Relaxed crystal structures

NaYW2O8 (I-4), relaxed in r2SCAN:
{"group": "I-4", "cell": {"a": 5.199, "c": 11.202}, "sites": [["Na", "2a", 0, 0, 0], ["Y", "2c", 0, 0.5, 0.25], ["W", "2b", 0, 0, 0.5], ["W", "2d", 0, 0.5, 0.75], ["O", "8g", 0.1493, 0.2423, 0.4101], ["O", "8g", 0.1647, 0.7427, 0.8335]]}
